Relaxed structures: amorphous Si70Mg30 oxynitride with 30% N

A learned potential made each cell by melting and quenching, and DFT then relaxed it at 0 K.

A cell of the glass, with its volume free (Mg12N18O41Si28), relaxed in r2SCAN+rVV10:
99
Lattice="10.5274 0 0 0 10.5274 0 0 0 10.5274" pbc="T T T"
Si 9.756 4.518 0.233
N 4.253 8.08 0.163
O 1.898 9.736 0.317
O 1.694 1.839 0.498
Si 2.709 0.635 0.643
Mg 7.853 1.137 0.774
N 0.882 7.278 0.806
O 7.256 9.829 0.919
O 0.623 4.155 1.034
O 8.591 7.625 0.992
Mg 5.314 9.801 1.019
O 8.475 4.828 1.062
N 5.934 1.719 1.209
N 3.631 5.488 1.462
Si 1.606 8.658 1.498
Si 4.15 7.121 1.6
Mg 6.966 5.788 1.81
Si 10.014 7.564 1.777
Mg 0.52 2.346 1.891
O 9.207 1.862 2.078
O 3.021 0.431 2.246
O 5.601 7.217 2.344
O 2.898 8.075 2.401
Mg 2.01 4.693 2.483
N 0.233 9.004 2.492
Si 6.051 2.211 2.754
O 6.481 3.8 2.814
O 10.036 6.441 2.956
O 5.226 9.808 3.073
O 1.535 2.864 3.409
Si 4.102 0.34 3.464
O 7.221 1.451 3.629
Si 8.812 1.79 3.675
O 4.747 1.853 3.707
N 7.523 5.935 3.906
Mg 6.485 8.377 3.87
Si 7.362 4.304 4.116
O 2.239 5.719 4.123
Mg 1.979 7.576 4.091
Si 10.077 9.433 4.111
Si 8.945 6.753 4.189
O 9.65 0.513 4.257
N 8.706 8.419 4.254
N 8.828 3.409 4.473
O 3.269 0.114 4.814
Si 1.76 2.821 5.02
N 0.876 8.97 5.167
O 6.315 3.894 5.332
Si 3.049 5.165 5.424
N 3.219 3.51 5.474
O 9.766 6.003 5.46
N 4.56 5.999 5.581
O 3.257 8.271 5.624
O 1.285 1.394 5.735
O 0.694 3.857 5.664
Si 9.729 4.328 5.673
Si 2.338 9.66 5.713
Mg 4.866 2.465 5.766
O 5.952 8.353 5.846
Si 5.788 5.104 6.317
Si 4.623 7.579 6.275
O 5.742 1.112 6.69
O 2.204 5.924 6.686
Mg 0.319 7.385 6.771
O 9.297 4.288 7.23
Si 1.249 1.004 7.332
N 6.828 5.99 7.282
Mg 7.348 7.963 7.276
O 2.34 10.214 7.282
O 9.307 8.3 7.41
O 8.19 2.065 7.613
O 5.23 4.121 7.581
O 10.382 0.273 7.747
Si 6.888 1.071 7.745
O 7.712 10.177 7.674
N 4.235 7.488 8.003
Si 2.752 6.518 8.119
Si 9.241 9.732 8.121
O 1.699 2.187 8.221
Si 8.685 3.371 8.388
Si 6.297 4.999 8.564
N 1.495 7.582 8.57
Mg 3.004 9.19 9.13
O 7.44 4.045 9.163
O 6.376 1.46 9.274
N 6.814 8.084 9.353
N 2.536 5.384 9.463
Si 5.291 7.417 9.508
O 9.705 3.178 9.683
Mg 1.587 3.292 9.704
O 10.248 5.658 9.66
Si 1.094 6.521 9.839
O 9.152 9.564 9.754
N 5.42 5.696 9.855
N 4.037 0.502 10.174
O 4.228 3.284 10.194
Si 5.093 1.834 10.282
Si 3.976 4.922 10.441
Si 7.889 8.724 10.458

A cell of the glass, with its volume free (Mg12N18O43Si29), relaxed in r2SCAN+rVV10:
102
Lattice="10.7822 0 0 0 10.7822 0 0 0 10.7822" pbc="T T T"
Mg 6.77 2.579 0.142
O 10.493 0.698 0.165
Si 7.956 8.392 0.261
O 1.99 9.932 0.317
O 2.659 1.665 0.379
Si 9.932 2.131 0.59
O 3.264 7.634 0.722
Si 1.788 8.338 0.71
Si 3.259 6.004 0.934
N 7.091 4.562 1.009
O 7.115 9.596 1.041
O 8.424 2.247 1.095
O 5.002 2.988 1.164
Mg 10.248 6.61 1.373
O 8.857 7.878 1.452
Si 3.668 2.086 1.566
O 0.087 3.006 1.61
Mg 0.33 10.318 1.713
Si 5.724 4.359 1.911
N 4.631 5.66 1.979
N 1.993 5.728 2.194
O 4.266 0.751 2.261
N 1.054 8.431 2.257
Si 7.692 9.893 2.537
N 2.684 2.928 2.629
Mg 8.363 3.687 2.59
O 9.207 10.485 2.602
Si 0.998 2.521 2.91
O 9.634 5.251 2.866
O 6.744 0.354 3.147
Si 1.662 7.193 3.151
N 0.633 0.952 3.286
Si 2.417 4.455 3.276
O 6.295 3.853 3.361
Si 4.353 6.292 3.534
Si 5.119 0.327 3.57
O 3.205 7.416 3.686
O 7.436 8.776 3.734
Si 9.842 0.742 3.795
O 8.942 2.092 3.861
N 4.736 9.495 4.006
N 0.974 3.915 4.086
Si 10.534 5.216 4.207
O 5.707 6.845 4.208
O 3.705 4.921 4.312
O 0.679 6.601 4.328
Si 6.029 8.44 4.428
N 5.127 1.445 4.877
Mg 7.365 1.56 4.894
Mg 5.257 3.598 4.97
O 9.64 10.58 5.098
Si 4.001 9.123 5.592
N 9.844 5.008 5.717
O 5.62 8.675 6.029
O 7.759 3.13 6.123
O 3.256 7.754 6.147
N 3.137 10.439 6.147
Si 4.043 1.08 6.157
O 3.111 2.518 6.24
Mg 1.137 3.717 6.189
Si 8.905 10.294 6.531
O 7.704 0.592 6.608
Si 9.223 3.669 6.566
Mg 8.932 6.613 6.669
O 10.454 2.62 6.927
N 8.435 8.667 6.92
N 5.285 3.952 7.084
O 7.069 6.256 7.111
N 2.656 5.047 7.299
Mg 1.476 10.2 7.297
Si 3.658 3.625 7.367
Si 3.214 6.69 7.386
O 4.941 1.1 7.544
Mg 6.718 2.191 7.528
Mg 6.546 8.169 7.651
Si 5.932 5.373 7.813
N 10.214 10.285 7.751
O 4.749 6.571 7.972
O 8.923 4.367 8.056
O 10.249 7.356 8.189
O 2.084 7.417 8.327
Si 9.448 8.838 8.3
O 2.872 3.077 8.719
O 6.094 9.639 8.703
Si 5.478 0.265 8.941
O 1.771 0.528 8.856
Mg 10.671 1.161 8.876
N 0.648 5.102 9.097
Si 0.746 6.86 9.133
Si 2.293 4.57 9.158
Si 9.897 4.445 9.337
O 6.511 4.889 9.276
O 6.49 1.488 9.393
O 8.768 8.97 9.759
O 4.196 0.091 9.909
O 10.058 2.898 9.871
Si 2.642 0.356 10.19
N 3.203 5.137 10.351
O 9.056 5.423 10.353
O 7.034 7.156 10.442
Si 7.373 5.559 10.508
N 0.642 7.482 10.631

A cell of the glass, with its volume free (Mg12N18O41Si28), relaxed in r2SCAN+rVV10:
99
Lattice="10.5751 0 0 0 10.5751 0 0 0 10.5751" pbc="T T T"
O 6.657 8.257 0.025
O 10.346 2.109 0.144
O 5.027 5.105 0.066
Si 1.606 4.256 0.255
O 8.891 9.688 0.337
O 2.56 5.615 0.352
Si 1.242 1.472 0.529
Si 9.752 5.787 0.802
Si 5.245 8.117 0.836
O 8.654 4.61 0.895
N 2.165 2.861 1.035
Si 5.286 0.64 1.227
Mg 7.412 3.014 1.191
O 0.477 4.84 1.28
O 4.896 9.607 1.375
N 10.225 7.24 1.524
O 0.834 0.463 1.724
Si 5.263 5.135 1.683
N 6.807 1.04 1.781
Mg 10.123 9.495 1.829
Mg 1.556 6.376 2.033
O 4.161 1.438 2.117
N 5.367 6.852 2.074
O 6.53 4.36 2.243
Si 3.254 2.739 2.329
O 3.995 4.261 2.391
O 7.923 7.503 2.781
Mg 10.408 1.723 2.947
Si 7.729 1.049 3.142
O 8.512 2.541 3.077
Si 9.526 7.308 3.097
O 9.079 0.156 3.187
Si 6.47 7.174 3.357
Mg 8.207 4.474 3.454
O 10.262 8.616 3.688
O 2.511 2.683 3.765
N 1.916 5.732 3.943
N 9.63 5.866 3.924
O 3.067 8.358 4.038
N 5.982 8.532 4.203
Mg 3.428 4.362 4.413
O 6.431 5.906 4.393
O 6.939 0.634 4.657
O 0.649 1.341 4.651
Mg 10.118 10.227 4.825
O 5.223 3.462 4.864
Si 0.408 5.787 4.888
Si 2.481 7.034 4.879
Si 4.454 8.351 4.954
Si 6.398 9.764 5.309
Si 6.254 4.595 5.384
Si 1.881 2.136 5.451
N 7.828 4.031 5.526
N 3.983 6.86 5.714
N 1.041 7.179 5.756
O 3.138 1.128 5.874
N 4.796 9.715 5.925
O 2.628 3.578 6.017
O 0.025 4.647 6.012
Mg 7.449 2.142 6.183
O 8.948 0.865 6.398
O 7.615 9.172 6.36
Si 9.039 4.551 6.62
O 10.135 9.326 6.627
Si 3.456 10.359 6.722
Mg 4.485 2.887 6.791
O 5.478 4.868 6.81
O 2.194 9.321 6.763
Si 0.882 8.384 6.902
O 0.981 2.033 6.959
N 8.74 6.237 7.225
Si 4.691 6.291 7.232
Si 7.479 7.523 7.348
Si 10.03 1.815 7.39
O 6.116 1.96 7.592
N 5.917 7.347 7.615
Si 8.805 10.063 7.559
N 9.184 3.234 7.711
Mg 2.173 4.06 7.868
O 3.854 0.076 8.224
N 3.502 5.78 8.321
O 0.571 7.639 8.326
O 9.931 0.531 8.476
O 3.48 2.686 8.515
Si 9.667 6.989 8.495
N 8.554 8.345 8.546
N 7.43 10.51 8.818
Si 6.516 1.416 9.085
Si 3.626 1.283 9.28
O 0.984 4.067 9.383
Mg 9.461 3.676 9.677
O 9.703 5.966 9.731
O 7.624 2.363 9.911
Si 3.844 6.034 9.915
Si 7.762 9.171 9.882
O 2.242 0.796 10.027
Mg 8.971 0.895 10.173
N 5.135 1.206 10.158
O 4.102 7.579 10.401

A cell of the glass, with its volume free (Mg13N18O42Si28), relaxed in r2SCAN+rVV10:
101
Lattice="10.7231 0 0 0 10.7231 0 0 0 10.7231" pbc="T T T"
Si 10.213 9.035 0.118
O 7.267 6.96 0.202
N 3.521 9.651 0.307
Mg 4.68 3.479 0.625
Mg 10.179 5.631 0.75
O 10.425 7.556 0.762
Si 3.576 0.471 0.999
O 2.836 6.859 1.039
O 8.669 4.173 1.218
Si 9.166 0.763 1.275
Mg 1.215 2.573 1.294
Si 3.493 8.326 1.304
Si 2.599 5.28 1.384
N 10.063 10.051 1.527
Si 6.596 7.206 1.655
O 5.097 7.997 1.757
O 7.613 0.707 1.906
O 2.306 0.988 1.935
O 5.997 2.942 1.934
N 1.064 4.714 1.904
O 5.024 0.339 1.977
O 10.096 1.866 2.195
O 3.803 4.572 2.186
Si 6.197 1.428 2.337
O 6.531 5.812 2.414
O 7.532 8.294 2.446
Mg 9.479 8.044 2.508
O 2.506 8.876 2.546
O 9.697 6.051 2.909
Mg 1.055 10.549 2.877
Mg 8.105 4.8 2.951
Mg 6.031 9.434 2.98
Mg 5.337 4.6 3.313
Si 0.199 5.034 3.326
Si 9.981 2.007 3.834
O 6.076 1.32 3.994
N 10.168 3.654 4.169
Si 2.505 8.639 4.16
O 0.291 0.936 4.436
O 8.528 1.613 4.386
N 6.994 3.958 4.536
N 3.253 7.128 4.474
O 0.866 8.574 4.493
O 5.478 8.712 4.634
Si 7.129 2.305 4.831
N 0.953 5.419 4.792
O 2.973 10.006 4.793
O 5.466 5.939 5.052
Si 4.782 7.434 5.241
Si 2.295 6.107 5.477
Mg 4.289 0.336 5.609
Si 0.197 4.143 5.67
Si 6.741 5.148 5.734
O 7.889 6.281 5.825
O 3.804 2.191 5.905
O 3.138 4.836 6.105
O 9.829 7.75 6.106
O 1.271 2.942 6.194
Si 0.568 8.392 6.174
O 6.898 1.996 6.348
Mg 0.331 0.931 6.442
Si 2.903 3.272 6.603
N 1.735 7.2 6.69
O 7.585 8.9 6.674
O 4.448 7.542 6.848
Si 8.409 7.493 6.839
O 10.196 4.469 7.048
N 0.705 9.791 7.066
O 6.509 4.636 7.252
N 5.311 10.551 7.293
Si 6.182 1.236 7.574
Si 3.067 7.442 7.709
Si 6.733 9.685 7.834
O 9.964 1.787 7.925
O 5.427 2.421 8.321
N 2.805 3.386 8.344
Mg 8.837 5.035 8.282
N 7.51 0.483 8.362
N 8.39 6.944 8.42
O 2.32 0.623 8.517
O 2.85 8.842 8.505
Si 1.531 9.89 8.508
Mg 0.43 3.335 8.584
Si 6.207 3.808 8.662
O 3.145 6.206 8.719
Si 8.65 1.581 8.868
N 7.813 3.307 9.138
N 6.28 8.746 9.133
Si 3.561 4.741 9.242
Mg 4.514 9.74 9.252
Si 2.642 1.959 9.462
Si 7.643 7.898 9.618
N 5.171 4.599 9.688
O 0.661 9.564 9.834
O 10.024 4.398 9.865
O 1.199 2.308 10.12
O 8.776 9.041 10.085
N 3.864 1.703 10.593
N 9.098 1.687 10.556
Si 8.83 3.42 10.553
O 2.72 4.543 10.643

A cell of the glass, with its volume free (Mg12N18O43Si29), relaxed in r2SCAN+rVV10:
102
Lattice="10.7202 0 0 0 10.7202 0 0 0 10.7202" pbc="T T T"
O 9.734 0.566 0.082
Si 8.405 1.36 0.143
O 8.492 2.96 0.066
Si 7.804 4.412 0.198
Si 2.422 8.75 0.256
O 4.589 2.268 0.387
Si 10.197 6.411 0.586
O 6.24 4.294 0.691
Mg 7.663 7.515 0.935
O 3.286 7.579 1.046
O 5.754 7.589 1.02
N 9.68 8.035 0.951
N 8.711 5.462 1.201
O 5.173 0.027 1.252
N 0.858 5.771 1.259
N 1.286 9.399 1.256
Mg 2.858 5.61 1.404
O 7.648 1.107 1.605
Si 4.553 1.352 1.848
Si 4.58 7.622 2.111
Si 0.075 8.665 2.214
O 3.017 1.379 2.406
Mg 7.99 10.151 2.717
O 7.905 3.455 2.892
Si 8.733 4.862 2.893
N 4.421 6.173 2.912
Si 7.239 1.99 2.982
N 5.52 2.134 3.04
Si 0.682 5.846 2.95
O 9.858 9.793 3.036
O 4.611 8.824 3.212
O 2.149 5.078 3.364
N 0.229 7.405 3.41
N 10.279 4.657 3.545
O 7.185 8.57 3.466
Si 2.204 1.394 3.825
O 7.921 5.947 3.77
N 0.681 2.042 3.954
Si 3.558 5.439 4.146
Mg 8.975 7.654 4.119
N 7.826 0.958 4.199
Mg 6.079 5.782 4.27
Mg 10.009 0.54 4.362
Si 5.799 8.743 4.356
Si 4.829 2.737 4.506
Si 0.108 3.456 4.64
O 2.099 10.633 4.555
N 4.689 4.348 4.74
O 3.335 2.1 4.841
O 5.785 10.152 5.169
N 5.396 7.442 5.388
Si 6.735 0.703 5.5
O 9.526 2.947 5.551
O 2.866 6.109 5.599
O 5.666 1.969 5.726
O 1.072 4.218 5.75
O 8.919 8.541 5.751
O 0.071 10.212 6.089
Si 1.692 10.561 6.13
Mg 3.435 7.865 6.427
Si 2.199 4.966 6.607
Si 9.958 8.978 6.826
O 7.471 0.52 6.924
O 1.595 1.359 6.881
Mg 3.591 2.104 6.952
Si 5.803 7.142 6.997
N 2.683 9.597 7.046
Si 9.147 3.082 7.116
O 6.351 5.574 7.112
O 7.53 3.231 7.345
O 3.153 3.939 7.373
O 0.334 7.9 7.4
O 6.657 8.468 7.443
O 9.729 4.53 7.591
O 8.61 6.984 7.852
N 9.708 1.657 7.963
O 1.727 5.838 7.97
O 4.533 7.229 8.02
Si 8.455 0.482 8.206
Si 6.682 4.366 8.153
N 9.114 9.586 8.282
Si 0.708 1.522 8.355
Si 7.908 8.335 8.448
O 3.873 0.903 8.464
Si 9.113 5.645 8.593
Si 2.873 10.304 8.59
Si 0.807 7.016 8.675
O 1.239 0.073 9.025
O 5.47 3.641 8.978
O 1.179 2.79 9.133
Mg 2.333 4.236 9.202
N 7.718 5.045 9.348
O 7.479 0.821 9.549
N 10.345 6.182 9.587
O 1.549 7.941 9.744
Mg 5.132 8.015 9.841
O 7.217 8.235 9.878
N 3.575 9.508 9.93
Mg 4.933 0.459 10.086
Mg 10.611 9.682 10.41
Si 4.971 3.758 10.55
O 3.644 4.667 10.6

A cell of the glass, with its volume free (Mg12N18O41Si28), relaxed in r2SCAN+rVV10:
99
Lattice="10.5618 0 0 0 10.5618 0 0 0 10.5618" pbc="T T T"
N 5.022 3.153 0.463
O 0.896 9.297 0.535
Si 8.515 7.183 0.65
Si 5.698 8.513 0.718
Mg 4.281 1.217 0.95
O 3.505 5.596 1.038
O 0.444 5.128 1.07
O 6.127 10.076 1.051
O 7.069 7.708 1.214
Mg 6.973 3.056 1.357
Si 0.472 3.57 1.352
O 2.757 0.289 1.643
Si 9.416 1.188 1.592
O 9.59 2.879 1.704
N 4.567 8.05 1.854
Si 1.336 10.119 1.912
O 7.815 1.242 2.02
O 9.489 7.137 1.974
O 1.721 2.989 2.157
Si 3.934 6.553 2.364
Si 6.663 0.16 2.507
N 0.007 0.45 2.504
N 5.274 1.028 2.943
O 5.283 5.977 3.22
Mg 6.323 7.755 3.164
N 6.616 3.528 3.278
O 1.729 9.337 3.343
O 7.727 6.078 3.422
O 2.73 6.552 3.387
O 3.938 3.32 3.471
Si 9.293 6.568 3.474
N 7.313 9.588 3.521
Mg 3.618 10.338 3.46
Si 2.433 2.811 3.589
Si 5.362 2.513 3.768
Si 6.505 5.051 3.835
O 10.284 5.379 3.931
O 2.434 1.346 4.312
Mg 0.714 0.215 4.384
N 9.316 7.814 4.629
Mg 2.247 7.926 4.575
O 1.538 3.616 4.7
Si 8.008 9.014 4.898
O 3.971 9.014 5.033
Si 0.458 4.733 5.241
O 5.429 2.291 5.386
O 6.449 5.237 5.49
N 6.623 8.032 5.464
O 9.898 3.731 5.945
Si 9.989 8.243 6.119
O 1.054 8.728 6.135
Si 5.094 8.678 6.125
O 0.528 0.89 6.19
Mg 1.993 2.251 6.203
N 9.02 9.694 6.183
N 1.247 5.808 6.254
Si 6.377 6.588 6.351
O 3.731 4.113 6.474
Si 4.807 2.969 6.71
Mg 3.181 5.833 7.031
N 4.812 7.158 7.011
Si 9.954 0.242 7.16
O 3.695 1.748 7.2
O 5.534 9.823 7.182
O 9.828 7.21 7.351
Si 9.8 3.165 7.468
Si 0.675 6.418 7.741
O 0.948 3.108 7.8
O 5.94 3.226 7.819
Si 1.555 8.951 7.823
O 2.787 9.988 7.799
N 9.202 1.599 7.877
O 7.003 6.457 7.865
O 8.923 4.159 8.339
N 1.942 7.421 8.368
N 0.144 9.789 8.42
Si 3.412 0.749 8.475
Si 5.518 6.937 8.678
Mg 7.095 4.667 8.825
Si 5.837 9.973 8.789
O 7.295 0.119 8.92
O 0.519 5.475 9.015
Si 1.7 3.048 9.264
N 4.736 0.514 9.444
Si 8.4 1.251 9.369
O 2.346 1.574 9.386
Mg 5.786 2.236 9.423
N 5.163 5.552 9.47
N 5.662 8.419 9.536
O 2.796 4.214 9.621
O 7.634 2.524 10.044
Mg 9.704 4.724 10.024
Si 10.193 9.597 10.085
O 9.199 8.29 10.223
O 0.493 3.024 10.332
Mg 1.781 6.06 10.416
N 9.419 0.52 10.538
Si 4.284 4.545 10.498
O 8.198 5.755 10.53
